Relaxed crystal structures

Hg32Be7TcSe40 (P-4), relaxed in r2SCAN+rVV10:
{"group": "P-4", "cell": {"a": 13.27, "c": 11.942}, "sites": [["Tc", "1a", 0, 0, 0], ["Be", "1b", 0, 0, 0.5], ["Be", "1c", 0.5, 0.5, 0], ["Be", "1d", 0.5, 0.5, 0.5], ["Be", "2g", 0, 0.5, 0.2495], ["Be", "2g", 0, 0.5, 0.7471], ["Hg", "4h", 0.1983, 0.0913, 0.2557], ["Hg", "4h", 0.1996, 0.0964, 0.7401], ["Hg", "4h", 0.693, 0.595, 0.2475], ["Hg", "4h", 0.6928, 0.5947, 0.7513], ["Hg", "4h", 0.6941, 0.0935, 0.5019], ["Hg", "4h", 0.6799, 0.0959, 0.9997], ["Hg", "4h", 0.1973, 0.5873, 0.4995], ["Hg", "4h", 0.1952, 0.6017, 0.9994], ["Se", "4h", 0.2448, 0.2494, 0.127], ["Se", "4h", 0.253, 0.2542, 0.6195], ["Se", "4h", 0.0562, 0.1497, 0.8838], ["Se", "4h", 0.0476, 0.1318, 0.3942], ["Se", "4h", 0.5471, 0.6329, 0.8957], ["Se", "4h", 0.5469, 0.6306, 0.3928], ["Se", "4h", 0.5393, 0.1345, 0.1474], ["Se", "4h", 0.5485, 0.1327, 0.647], ["Se", "4h", 0.0482, 0.6323, 0.1452], ["Se", "4h", 0.0475, 0.6296, 0.639]]}

PbHg32Be7Se40 (P-4), no spin, relaxed in r2SCAN+rVV10:
{"group": "P-4", "cell": {"a": 13.306, "c": 11.97}, "sites": [["Pb", "1a", 0, 0, 0], ["Be", "1b", 0, 0, 0.5], ["Be", "1c", 0.5, 0.5, 0], ["Be", "1d", 0.5, 0.5, 0.5], ["Be", "2g", 0, 0.5, 0.25], ["Be", "2g", 0, 0.5, 0.7462], ["Hg", "4h", 0.1974, 0.0939, 0.2535], ["Hg", "4h", 0.2057, 0.0954, 0.7275], ["Hg", "4h", 0.6927, 0.5957, 0.2522], ["Hg", "4h", 0.6956, 0.598, 0.7572], ["Hg", "4h", 0.6927, 0.0929, 0.4957], ["Hg", "4h", 0.6754, 0.093, 0.9966], ["Hg", "4h", 0.1989, 0.5808, 0.5031], ["Hg", "4h", 0.1981, 0.6041, 0.9997], ["Se", "4h", 0.2433, 0.2517, 0.1272], ["Se", "4h", 0.2583, 0.2568, 0.6145], ["Se", "4h", 0.0669, 0.1662, 0.8675], ["Se", "4h", 0.0501, 0.1325, 0.397], ["Se", "4h", 0.545, 0.6331, 0.8951], ["Se", "4h", 0.5425, 0.63, 0.3902], ["Se", "4h", 0.5359, 0.1343, 0.1459], ["Se", "4h", 0.5503, 0.1319, 0.6465], ["Se", "4h", 0.0506, 0.6316, 0.1469], ["Se", "4h", 0.0495, 0.6291, 0.6395]]}

Hg32Be6GeTcSe40 (P-4), relaxed in r2SCAN+rVV10:
{"group": "P-4", "cell": {"a": 13.33, "c": 12.014}, "sites": [["Tc", "1a", 0, 0, 0], ["Be", "1b", 0, 0, 0.5], ["Be", "1c", 0.5, 0.5, 0], ["Ge", "1d", 0.5, 0.5, 0.5], ["Be", "2g", 0, 0.5, 0.2494], ["Be", "2g", 0, 0.5, 0.7499], ["Hg", "4h", 0.1964, 0.0939, 0.2591], ["Hg", "4h", 0.2013, 0.0994, 0.7382], ["Hg", "4h", 0.7026, 0.5974, 0.235], ["Hg", "4h", 0.6962, 0.5957, 0.7584], ["Hg", "4h", 0.6966, 0.0978, 0.4987], ["Hg", "4h", 0.6863, 0.0868, 1.0021], ["Hg", "4h", 0.1859, 0.586, 0.4987], ["Hg", "4h", 0.1946, 0.6005, -0.0023], ["Se", "4h", 0.2399, 0.2442, 0.1201], ["Se", "4h", 0.2587, 0.2557, 0.6194], ["Se", "4h", 0.0548, 0.1467, 0.8787], ["Se", "4h", 0.0456, 0.1329, 0.3955], ["Se", "4h", 0.5469, 0.6334, 0.8969], ["Se", "4h", 0.5566, 0.649, 0.3766], ["Se", "4h", 0.5412, 0.1316, 0.1427], ["Se", "4h", 0.551, 0.1312, 0.6473], ["Se", "4h", 0.0499, 0.6319, 0.1467], ["Se", "4h", 0.042, 0.6311, 0.642]]}

Hg4BeSe5 (I-4), relaxed in HSEsol:
{"group": "I-4", "cell": {"a": 9.282, "c": 5.905}, "sites": [["Hg", "8g", 0.1027, 0.2887, 0.498], ["Be", "2a", 0, 0, 0], ["Se", "2c", 0, 0.5, 0.25], ["Se", "8g", 0.0843, 0.8196, 0.7863]]}

LiHg32Be6MoSe40 (P-4), relaxed in r2SCAN+rVV10:
{"group": "P-4", "cell": {"a": 13.305, "c": 11.978}, "sites": [["Mo", "1a", 0, 0, 0], ["Be", "1b", 0, 0, 0.5], ["Be", "1c", 0.5, 0.5, 0], ["Li", "1d", 0.5, 0.5, 0.5], ["Be", "2g", 0, 0.5, 0.2505], ["Be", "2g", 0, 0.5, 0.7514], ["Hg", "4h", 0.2018, 0.0969, 0.2594], ["Hg", "4h", 0.2025, 0.0899, 0.7347], ["Hg", "4h", 0.6968, 0.6037, 0.2435], ["Hg", "4h", 0.6898, 0.5905, 0.752], ["Hg", "4h", 0.6908, 0.1042, 0.5003], ["Hg", "4h", 0.6825, 0.0915, -0.0031], ["Hg", "4h", 0.1917, 0.5893, 0.5027], ["Hg", "4h", 0.1982, 0.5922, 1.0002], ["Se", "4h", 0.2443, 0.2435, 0.1179], ["Se", "4h", 0.2559, 0.2522, 0.6256], ["Se", "4h", 0.0531, 0.1394, 0.8843], ["Se", "4h", 0.0511, 0.1322, 0.3974], ["Se", "4h", 0.5435, 0.6326, 0.8939], ["Se", "4h", 0.554, 0.6428, 0.3854], ["Se", "4h", 0.5449, 0.1332, 0.1452], ["Se", "4h", 0.5469, 0.1331, 0.6477], ["Se", "4h", 0.0504, 0.6315, 0.1455], ["Se", "4h", 0.0406, 0.6303, 0.641]]}

Hg32Be7RhSe40 (P-4), relaxed in r2SCAN+rVV10:
{"group": "P-4", "cell": {"a": 13.245, "c": 11.941}, "sites": [["Rh", "1a", 0, 0, 0], ["Be", "1b", 0, 0, 0.5], ["Be", "1c", 0.5, 0.5, 0], ["Be", "1d", 0.5, 0.5, 0.5], ["Be", "2g", 0, 0.5, 0.2495], ["Be", "2g", 0, 0.5, 0.7483], ["Hg", "4h", 0.1979, 0.0919, 0.2549], ["Hg", "4h", 0.198, 0.097, 0.7431], ["Hg", "4h", 0.6936, 0.5934, 0.247], ["Hg", "4h", 0.6937, 0.5933, 0.7507], ["Hg", "4h", 0.6945, 0.0931, 0.502], ["Hg", "4h", 0.6867, 0.0949, 1.0006], ["Hg", "4h", 0.1969, 0.5888, 0.4995], ["Hg", "4h", 0.194, 0.5994, 0.9994], ["Se", "4h", 0.2467, 0.2496, 0.1267], ["Se", "4h", 0.2521, 0.2537, 0.6208], ["Se", "4h", 0.0524, 0.1434, 0.8862], ["Se", "4h", 0.0471, 0.1319, 0.3939], ["Se", "4h", 0.5482, 0.6326, 0.8957], ["Se", "4h", 0.5477, 0.6307, 0.393], ["Se", "4h", 0.5424, 0.1334, 0.1459], ["Se", "4h", 0.548, 0.1326, 0.6464], ["Se", "4h", 0.0474, 0.6325, 0.145], ["Se", "4h", 0.0475, 0.6299, 0.6402]]}

Hg32Be6RuSbSe40 (P2), relaxed in r2SCAN+rVV10:
{"group": "P2", "cell": {"a": 13.248, "b": 11.952, "c": 13.45, "beta": 90.21}, "sites": [["Hg", "2e", 0.0852, 0, 0.1879], ["Hg", "2e", 0.0928, 0.2517, 0.6976], ["Hg", "2e", 0.0945, 0.4945, 0.1988], ["Hg", "2e", 0.1037, 0.7354, 0.6997], ["Hg", "2e", 0.1865, 0.4915, 0.9163], ["Hg", "2e", 0.1922, 0.2411, 0.3986], ["Hg", "2e", 0.1954, 0.7307, 0.4066], ["Hg", "2e", 0.1962, 0.987, 0.8987], ["Hg", "2e", 0.2985, 0.4854, 0.6118], ["Hg", "2e", 0.2998, 0.7597, 0.0963], ["Hg", "2e", 0.3038, 0.2351, 0.1], ["Hg", "2e", 0.306, 0.989, 0.5939], ["Hg", "2e", 0.3937, 0.983, 0.3134], ["Hg", "2e", 0.4, 0.4771, 0.3433], ["Hg", "2e", 0.4173, 0.218, 0.7963], ["Hg", "2e", 0.4212, 0.7378, 0.8], ["Be", "1a", 0, 0.2395, 0], ["Be", "1a", 0, 0.7394, 0], ["Be", "1b", 0, 0.489, 0.5], ["Be", "1c", 0.5, 0.9848, 0], ["Be", "1d", 0.5, 0.2332, 0.5], ["Be", "1d", 0.5, 0.7412, 0.5], ["Ru", "1b", 0, 0.9873, 0.5], ["Sb", "1c", 0.5, 0.5144, 0], ["Se", "2e", 0.0421, 0.5952, 0.3679], ["Se", "2e", 0.0431, 0.3482, 0.8702], ["Se", "2e", 0.0442, 0.102, 0.3589], ["Se", "2e", 0.0482, 0.843, 0.8685], ["Se", "2e", 0.1321, 0.6374, 0.0524], ["Se", "2e", 0.1331, 0.3822, 0.5439], ["Se", "2e", 0.1336, 0.1327, 0.0392], ["Se", "2e", 0.1405, 0.8722, 0.5508], ["Se", "2e", 0.2363, 0.868, 0.2547], ["Se", "2e", 0.248, 0.1157, 0.7472], ["Se", "2e", 0.2527, 0.3673, 0.2483], ["Se", "2e", 0.2567, 0.6119, 0.765], ["Se", "2e", 0.3601, 0.3677, 0.9448], ["Se", "2e", 0.3643, 0.6326, 0.4725], ["Se", "2e", 0.3648, 0.1338, 0.453], ["Se", "2e", 0.3703, 0.8781, 0.9476], ["Se", "2e", 0.423, 0.6046, 0.1765], ["Se", "2e", 0.4453, 0.0838, 0.1324], ["Se", "2e", 0.45, 0.338, 0.6304], ["Se", "2e", 0.4576, 0.8483, 0.6307]]}

CuHg32Be6SbSe40 (P2), no spin, relaxed in r2SCAN+rVV10:
{"group": "P2", "cell": {"a": 13.251, "b": 11.933, "c": 13.409, "beta": 90.31}, "sites": [["Hg", "2e", 0.0852, 0, 0.1906], ["Hg", "2e", 0.0917, 0.2447, 0.694], ["Hg", "2e", 0.0935, 0.4929, 0.1997], ["Hg", "2e", 0.1041, 0.7381, 0.6972], ["Hg", "2e", 0.1838, 0.4885, 0.9143], ["Hg", "2e", 0.1911, 0.238, 0.3976], ["Hg", "2e", 0.1928, 0.7325, 0.4084], ["Hg", "2e", 0.1952, 0.9849, 0.8984], ["Hg", "2e", 0.297, 0.4866, 0.6104], ["Hg", "2e", 0.2995, 0.7573, 0.0956], ["Hg", "2e", 0.3025, 0.2333, 0.1015], ["Hg", "2e", 0.3043, 0.9876, 0.5911], ["Hg", "2e", 0.3944, 0.9811, 0.3129], ["Hg", "2e", 0.4017, 0.4759, 0.3434], ["Hg", "2e", 0.4164, 0.218, 0.7968], ["Hg", "2e", 0.4194, 0.7374, 0.7994], ["Be", "1a", 0, 0.2375, 0], ["Be", "1a", 0, 0.7377, 0], ["Be", "1b", 0, 0.4874, 0.5], ["Be", "1c", 0.5, 0.9844, 0], ["Be", "1d", 0.5, 0.2324, 0.5], ["Be", "1d", 0.5, 0.7397, 0.5], ["Cu", "1b", 0, 0.9852, 0.5], ["Sb", "1c", 0.5, 0.5119, 0], ["Se", "2e", 0.0415, 0.5947, 0.3681], ["Se", "2e", 0.0425, 0.344, 0.868], ["Se", "2e", 0.0454, 0.0976, 0.362], ["Se", "2e", 0.0469, 0.8418, 0.868], ["Se", "2e", 0.132, 0.6347, 0.0518], ["Se", "2e", 0.1331, 0.3803, 0.5436], ["Se", "2e", 0.1333, 0.1302, 0.0397], ["Se", "2e", 0.1389, 0.8744, 0.5497], ["Se", "2e", 0.2369, 0.8662, 0.2541], ["Se", "2e", 0.2485, 0.1133, 0.7469], ["Se", "2e", 0.2528, 0.3668, 0.2493], ["Se", "2e", 0.2548, 0.6117, 0.7647], ["Se", "2e", 0.3587, 0.3664, 0.9453], ["Se", "2e", 0.3635, 0.6325, 0.471], ["Se", "2e", 0.3653, 0.1331, 0.4521], ["Se", "2e", 0.3701, 0.8774, 0.9477], ["Se", "2e", 0.4247, 0.6041, 0.1761], ["Se", "2e", 0.4458, 0.0835, 0.1325], ["Se", "2e", 0.4484, 0.3375, 0.6301], ["Se", "2e", 0.4566, 0.8477, 0.6301]]}

MgHg30Be8TcSe40 (P1), relaxed in r2SCAN+rVV10:
{"group": "P1", "cell": {"a": 13.192, "b": 13.174, "c": 11.907, "alpha": 90.03, "beta": 89.97, "gamma": 90}, "sites": [["Tc", "1a", 0.1981, 0.0893, 0.2509], ["Mg", "1a", 0.6976, 0.5939, 0.7495], ["Hg", "1a", 0.1949, 0.0932, 0.7492], ["Hg", "1a", 0.6949, 0.5928, 0.249], ["Hg", "1a", 0.6941, 0.0927, 0.4985], ["Hg", "1a", 0.6936, 0.0923, 0.9992], ["Hg", "1a", 0.1939, 0.5935, 0.4978], ["Hg", "1a", 0.1935, 0.5939, 0.9984], ["Hg", "1a", 0.8064, 0.9069, 0.2486], ["Hg", "1a", 0.8065, 0.9056, 0.7486], ["Hg", "1a", 0.3064, 0.4052, 0.2471], ["Hg", "1a", 0.305, 0.4072, 0.7465], ["Hg", "1a", 0.3056, 0.9068, 0.499], ["Hg", "1a", 0.3052, 0.9078, 1.0004], ["Hg", "1a", 0.8034, 0.4084, 0.5017], ["Hg", "1a", 0.8063, 0.4067, 0.9994], ["Hg", "1a", 0.0943, 0.8055, 0.751], ["Hg", "1a", 0.0919, 0.8073, 0.2501], ["Hg", "1a", 0.5945, 0.3084, 0.7502], ["Hg", "1a", 0.5946, 0.3063, 0.2521], ["Hg", "1a", 0.5922, 0.8047, -0.001], ["Hg", "1a", 0.5936, 0.8046, 0.5011], ["Hg", "1a", 0.0952, 0.3043, 0.0007], ["Hg", "1a", 0.0916, 0.3044, 0.4972], ["Hg", "1a", 0.9063, 0.1943, 0.7497], ["Hg", "1a", 0.9086, 0.195, 0.2512], ["Hg", "1a", 0.41, 0.6947, 0.7519], ["Hg", "1a", 0.4062, 0.693, 0.2496], ["Hg", "1a", 0.4083, 0.1965, 0.0015], ["Hg", "1a", 0.4078, 0.1945, 0.5024], ["Hg", "1a", 0.9045, 0.6923, -0.0008], ["Hg", "1a", 0.9053, 0.6937, 0.5033], ["Be", "1a", -0.0006, 0.0001, -0.0008], ["Be", "1a", -0.0003, -0.0002, 0.4998], ["Be", "1a", 0.5005, 0.5008, -0.0016], ["Be", "1a", 0.5004, 0.5003, 0.5003], ["Be", "1a", 0.5005, -0.0005, 0.2501], ["Be", "1a", 0.4999, 0.0012, 0.7503], ["Be", "1a", 0.0001, 0.5009, 0.2496], ["Be", "1a", -0.0003, 0.4993, 0.7503], ["Se", "1a", 0.0474, 0.1318, 0.8935], ["Se", "1a", 0.0522, 0.1286, 0.3906], ["Se", "1a", 0.554, 0.6296, 0.8905], ["Se", "1a", 0.5474, 0.6319, 0.3933], ["Se", "1a", 0.5482, 0.1323, 0.1454], ["Se", "1a", 0.5489, 0.1336, 0.6452], ["Se", "1a", 0.0468, 0.6334, 0.1432], ["Se", "1a", 0.0484, 0.6316, 0.6448], ["Se", "1a", 0.9526, 0.867, 0.8945], ["Se", "1a", 0.9511, 0.8669, 0.3956], ["Se", "1a", 0.4511, 0.3684, 0.8934], ["Se", "1a", 0.4524, 0.368, 0.3946], ["Se", "1a", 0.4526, 0.8673, 0.1441], ["Se", "1a", 0.4522, 0.8692, 0.644], ["Se", "1a", 0.9532, 0.3686, 0.1434], ["Se", "1a", 0.9527, 0.3673, 0.6432], ["Se", "1a", 0.1319, 0.9571, 0.1076], ["Se", "1a", 0.132, 0.9522, 0.6053], ["Se", "1a", 0.632, 0.4519, 0.1051], ["Se", "1a", 0.6327, 0.4594, 0.61], ["Se", "1a", 0.6322, 0.9512, 0.3558], ["Se", "1a", 0.6321, 0.9521, 0.8547], ["Se", "1a", 0.1326, 0.4521, 0.3538], ["Se", "1a", 0.1322, 0.4517, 0.8557], ["Se", "1a", 0.8678, 0.0485, 0.1054], ["Se", "1a", 0.8676, 0.047, 0.6052], ["Se", "1a", 0.3676, 0.5469, 0.1039], ["Se", "1a", 0.3677, 0.5493, 0.6049], ["Se", "1a", 0.3668, 0.0491, 0.3536], ["Se", "1a", 0.3679, 0.049, 0.8565], ["Se", "1a", 0.868, 0.5478, 0.3559], ["Se", "1a", 0.8644, 0.5475, 0.8511], ["Se", "1a", 0.2484, 0.2426, 0.1299], ["Se", "1a", 0.2487, 0.2499, 0.6232], ["Se", "1a", 0.7493, 0.7502, 0.1245], ["Se", "1a", 0.7474, 0.7458, 0.6292], ["Se", "1a", 0.7516, 0.2505, 0.3761], ["Se", "1a", 0.7499, 0.2496, 0.8751], ["Se", "1a", 0.2495, 0.7506, 0.3734], ["Se", "1a", 0.2519, 0.7505, 0.8751]]}

PbHg30Be8TcSe40 (P1), relaxed in r2SCAN+rVV10:
{"group": "P1", "cell": {"a": 13.283, "b": 13.141, "c": 11.946, "alpha": 89.71, "beta": 89.72, "gamma": 89.89}, "sites": [["Tc", "1a", 0.1964, 0.0859, 0.2519], ["Pb", "1a", 0.6962, 0.5695, 0.7631], ["Hg", "1a", 0.1949, 0.0925, 0.7522], ["Hg", "1a", 0.6937, 0.5919, 0.2476], ["Hg", "1a", 0.6946, 0.0942, 0.4978], ["Hg", "1a", 0.6955, 0.0998, 1.0016], ["Hg", "1a", 0.1964, 0.5924, 0.4939], ["Hg", "1a", 0.194, 0.5929, 0.9958], ["Hg", "1a", 0.8039, 0.905, 0.25], ["Hg", "1a", 0.8013, 0.9013, 0.7491], ["Hg", "1a", 0.2941, 0.3966, 0.2446], ["Hg", "1a", 0.3132, 0.3984, 0.7457], ["Hg", "1a", 0.3065, 0.9112, 0.5045], ["Hg", "1a", 0.3069, 0.9069, 1.0023], ["Hg", "1a", 0.8128, 0.4054, 0.494], ["Hg", "1a", 0.813, 0.4151, -0.0032], ["Hg", "1a", 0.0919, 0.8048, 0.7495], ["Hg", "1a", 0.0973, 0.8136, 0.2604], ["Hg", "1a", 0.5956, 0.3044, 0.745], ["Hg", "1a", 0.5964, 0.3083, 0.2506], ["Hg", "1a", 0.5953, 0.8135, 0.0021], ["Hg", "1a", 0.5901, 0.8025, 0.4998], ["Hg", "1a", 0.0925, 0.3082, 0.0014], ["Hg", "1a", 0.0879, 0.3027, 0.5076], ["Hg", "1a", 0.9028, 0.1895, 0.7517], ["Hg", "1a", 0.9117, 0.1911, 0.2497], ["Hg", "1a", 0.3992, 0.6907, 0.7465], ["Hg", "1a", 0.4038, 0.6904, 0.2457], ["Hg", "1a", 0.4104, 0.1975, 0.0008], ["Hg", "1a", 0.4104, 0.1965, 0.4982], ["Hg", "1a", 0.9223, 0.7078, 0.0183], ["Hg", "1a", 0.9059, 0.6929, 0.5073], ["Be", "1a", -0.0007, 0.0021, -0.0021], ["Be", "1a", -0.0013, 0.0006, 0.5003], ["Be", "1a", 0.4969, 0.5037, 0.003], ["Be", "1a", 0.496, 0.4961, 0.4901], ["Be", "1a", 0.4993, -0.0003, 0.2516], ["Be", "1a", 0.4987, 0, 0.7507], ["Be", "1a", 0.0012, 0.5012, 0.2519], ["Be", "1a", 0.0095, 0.4998, 0.7538], ["Se", "1a", 0.0468, 0.1346, 0.8932], ["Se", "1a", 0.0525, 0.1298, 0.3924], ["Se", "1a", 0.5331, 0.6421, 0.9029], ["Se", "1a", 0.546, 0.6314, 0.3896], ["Se", "1a", 0.5479, 0.133, 0.1458], ["Se", "1a", 0.547, 0.1309, 0.6424], ["Se", "1a", 0.0587, 0.6347, 0.1535], ["Se", "1a", 0.0518, 0.6313, 0.6426], ["Se", "1a", 0.9518, 0.8714, 0.8917], ["Se", "1a", 0.9492, 0.8677, 0.3969], ["Se", "1a", 0.4574, 0.3696, 0.8933], ["Se", "1a", 0.4464, 0.3666, 0.3834], ["Se", "1a", 0.4521, 0.8681, 0.1464], ["Se", "1a", 0.4524, 0.8674, 0.6457], ["Se", "1a", 0.9537, 0.3689, 0.1463], ["Se", "1a", 0.9498, 0.3691, 0.6499], ["Se", "1a", 0.1312, 0.9561, 0.106], ["Se", "1a", 0.1308, 0.9536, 0.6059], ["Se", "1a", 0.6341, 0.4536, 0.1009], ["Se", "1a", 0.6275, 0.4384, 0.5835], ["Se", "1a", 0.6311, 0.9516, 0.3568], ["Se", "1a", 0.6325, 0.9585, 0.8558], ["Se", "1a", 0.1289, 0.4488, 0.3589], ["Se", "1a", 0.1423, 0.4489, 0.8531], ["Se", "1a", 0.8676, 0.0471, 0.1049], ["Se", "1a", 0.8658, 0.0453, 0.6058], ["Se", "1a", 0.363, 0.5415, 0.1081], ["Se", "1a", 0.368, 0.5445, 0.6015], ["Se", "1a", 0.3657, 0.0496, 0.3532], ["Se", "1a", 0.368, 0.049, 0.8569], ["Se", "1a", 0.8681, 0.5516, 0.354], ["Se", "1a", 0.8935, 0.5578, 0.8695], ["Se", "1a", 0.2455, 0.2365, 0.1239], ["Se", "1a", 0.2504, 0.2467, 0.6214], ["Se", "1a", 0.7505, 0.7501, 0.1229], ["Se", "1a", 0.7445, 0.7425, 0.6287], ["Se", "1a", 0.7535, 0.2488, 0.3709], ["Se", "1a", 0.7507, 0.2568, 0.8754], ["Se", "1a", 0.2544, 0.7534, 0.3775], ["Se", "1a", 0.2476, 0.7531, 0.8751]]}

Hg30Be8SnTcSe40 (P1), relaxed in r2SCAN+rVV10:
{"group": "P1", "cell": {"a": 13.271, "b": 13.126, "c": 11.937, "alpha": 89.61, "beta": 89.5, "gamma": 89.91}, "sites": [["Tc", "1a", 0.1947, 0.086, 0.2533], ["Sn", "1a", 0.6994, 0.5601, 0.7649], ["Hg", "1a", 0.1941, 0.0931, 0.7515], ["Hg", "1a", 0.6952, 0.5912, 0.2467], ["Hg", "1a", 0.6952, 0.092, 0.4981], ["Hg", "1a", 0.6968, 0.1003, 1.0011], ["Hg", "1a", 0.1944, 0.5904, 0.4923], ["Hg", "1a", 0.1917, 0.5914, 0.9953], ["Hg", "1a", 0.802, 0.904, 0.249], ["Hg", "1a", 0.8, 0.8947, 0.7514], ["Hg", "1a", 0.2968, 0.399, 0.2406], ["Hg", "1a", 0.3139, 0.3987, 0.7466], ["Hg", "1a", 0.3081, 0.9108, 0.5052], ["Hg", "1a", 0.3069, 0.9087, 1.0028], ["Hg", "1a", 0.8103, 0.4052, 0.4965], ["Hg", "1a", 0.8143, 0.4173, -0.0055], ["Hg", "1a", 0.0954, 0.8051, 0.7499], ["Hg", "1a", 0.0974, 0.8164, 0.2642], ["Hg", "1a", 0.5953, 0.3048, 0.7428], ["Hg", "1a", 0.5963, 0.3084, 0.2504], ["Hg", "1a", 0.5957, 0.8115, -0.0001], ["Hg", "1a", 0.5906, 0.798, 0.503], ["Hg", "1a", 0.0924, 0.3077, 0.0022], ["Hg", "1a", 0.0862, 0.3033, 0.5087], ["Hg", "1a", 0.9006, 0.1872, 0.7516], ["Hg", "1a", 0.9105, 0.1921, 0.2505], ["Hg", "1a", 0.3993, 0.69, 0.7464], ["Hg", "1a", 0.4026, 0.6913, 0.2445], ["Hg", "1a", 0.4104, 0.1967, 0.0028], ["Hg", "1a", 0.4084, 0.1955, 0.4971], ["Hg", "1a", 0.9277, 0.7102, 0.0217], ["Hg", "1a", 0.9042, 0.6919, 0.5102], ["Be", "1a", -0.0008, 0.0026, -0.0019], ["Be", "1a", -0.0027, -0.0004, 0.5012], ["Be", "1a", 0.4998, 0.5038, -0.0001], ["Be", "1a", 0.4937, 0.4974, 0.4878], ["Be", "1a", 0.5003, -0.0013, 0.2521], ["Be", "1a", 0.4989, 0.0011, 0.7509], ["Be", "1a", 0.001, 0.5009, 0.2528], ["Be", "1a", 0.008, 0.5012, 0.7544], ["Se", "1a", 0.0461, 0.1352, 0.893], ["Se", "1a", 0.0503, 0.13, 0.3939], ["Se", "1a", 0.5414, 0.6394, 0.8943], ["Se", "1a", 0.5452, 0.6316, 0.3871], ["Se", "1a", 0.5489, 0.1325, 0.1464], ["Se", "1a", 0.5463, 0.1317, 0.6412], ["Se", "1a", 0.0611, 0.6351, 0.1572], ["Se", "1a", 0.0519, 0.6321, 0.643], ["Se", "1a", 0.9532, 0.8718, 0.8914], ["Se", "1a", 0.9463, 0.8667, 0.3986], ["Se", "1a", 0.4577, 0.3689, 0.8934], ["Se", "1a", 0.4457, 0.3668, 0.3829], ["Se", "1a", 0.4532, 0.8682, 0.1448], ["Se", "1a", 0.4531, 0.8678, 0.6468], ["Se", "1a", 0.9527, 0.3697, 0.1461], ["Se", "1a", 0.948, 0.3694, 0.6514], ["Se", "1a", 0.1309, 0.956, 0.1062], ["Se", "1a", 0.131, 0.9539, 0.6052], ["Se", "1a", 0.6349, 0.4533, 0.1001], ["Se", "1a", 0.6248, 0.4439, 0.5842], ["Se", "1a", 0.6306, 0.949, 0.3591], ["Se", "1a", 0.6324, 0.9593, 0.8557], ["Se", "1a", 0.1295, 0.4471, 0.3574], ["Se", "1a", 0.141, 0.4487, 0.8525], ["Se", "1a", 0.8676, 0.0474, 0.1059], ["Se", "1a", 0.8642, 0.0414, 0.6082], ["Se", "1a", 0.3651, 0.5444, 0.1036], ["Se", "1a", 0.3662, 0.545, 0.6007], ["Se", "1a", 0.3655, 0.0488, 0.3521], ["Se", "1a", 0.3675, 0.0502, 0.8565], ["Se", "1a", 0.8677, 0.5513, 0.3555], ["Se", "1a", 0.8934, 0.5633, 0.8702], ["Se", "1a", 0.2451, 0.2372, 0.1246], ["Se", "1a", 0.2496, 0.2479, 0.6213], ["Se", "1a", 0.7513, 0.7494, 0.1211], ["Se", "1a", 0.7409, 0.7319, 0.6371], ["Se", "1a", 0.7521, 0.249, 0.3727], ["Se", "1a", 0.75, 0.2582, 0.875], ["Se", "1a", 0.2543, 0.7533, 0.3786], ["Se", "1a", 0.2493, 0.7527, 0.8767]]}
